Relaxed point defects in BaCuS3 (P21/c)

Each is one defect in a periodic cell, named by the atoms that it adds and removes. Nearby atoms may have rearranged, and its site needn't be the most stable one. Unless it was free, the lattice is the bulk crystal's, which may come from another functional.

One Cu vacancy (Ba12Cu11S36), relaxed in r2SCAN:
59
Lattice="3.8827 -6.1657 -8.0608 6.1164 -6.1657 7.8755 -2.2337 -18.4971 -15.9363" pbc="T T T"
S 2.96 -24.24 -19.478
Ba 2.42 -21.115 -19.022
S 1.886 -18.133 -17.821
S 0.797 -21.935 -15.582
Cu 5.697 -26.269 -14.543
Ba 0.2 -18.96 -14.408
S 3.647 -25.165 -14.308
S 3.573 -19.036 -14.34
S 0.208 -15.832 -13.696
Ba 3.165 -22.106 -13.403
Ba 3.307 -15.98 -13.449
S 6.173 -27.885 -13.042
S 2.77 -18.977 -12.375
S 2.763 -12.826 -12.403
S 5.296 -21.699 -11.111
S 5.321 -15.435 -11.107
Cu 3.797 -20.071 -10.6
Cu 3.781 -13.848 -10.57
S 1.717 -21.077 -10.255
S 1.742 -14.928 -10.268
Cu 5.96 -23.266 -9.582
Cu 5.948 -16.961 -9.553
Ba 1.197 -11.804 -9.316
Ba 1.252 -17.93 -9.188
S 4.338 -18.481 -9.068
S 4.316 -12.213 -9.085
S 4.415 -24.848 -9.038
S 0.723 -14.877 -8.404
S 0.799 -8.747 -8.366
S 7.025 -22.15 -7.808
S 7.008 -15.911 -7.76
S 3.36 -6.016 -7.19
S 3.393 -12.332 -7.051
S 3.492 -18.635 -7.005
Ba 6.514 -12.848 -6.887
Ba 6.581 -19.073 -6.849
Cu 1.787 -13.866 -6.582
Cu 1.885 -7.625 -6.621
S 6.028 -15.868 -5.879
S 6.06 -9.799 -5.773
Cu 3.998 -16.959 -5.57
Cu 3.964 -10.775 -5.497
S 2.424 -15.406 -5.042
S 2.521 -9.105 -4.995
S 5.084 -17.948 -3.767
S 4.98 -11.88 -3.725
S 1.509 -2.902 -3
Ba 4.502 -14.896 -2.705
Ba 4.57 -8.67 -2.68
S 7.727 -14.935 -2.449
S 4.138 -11.83 -1.779
S 4.11 -5.59 -1.734
Ba 7.381 -11.764 -1.517
Cu 2.052 -4.491 -1.462
S 6.899 -8.75 -0.473
S 5.889 -12.829 1.607
Ba 5.381 -9.813 2.632
S 4.875 -6.642 3.496
Cu 5.871 -7.712 5.28
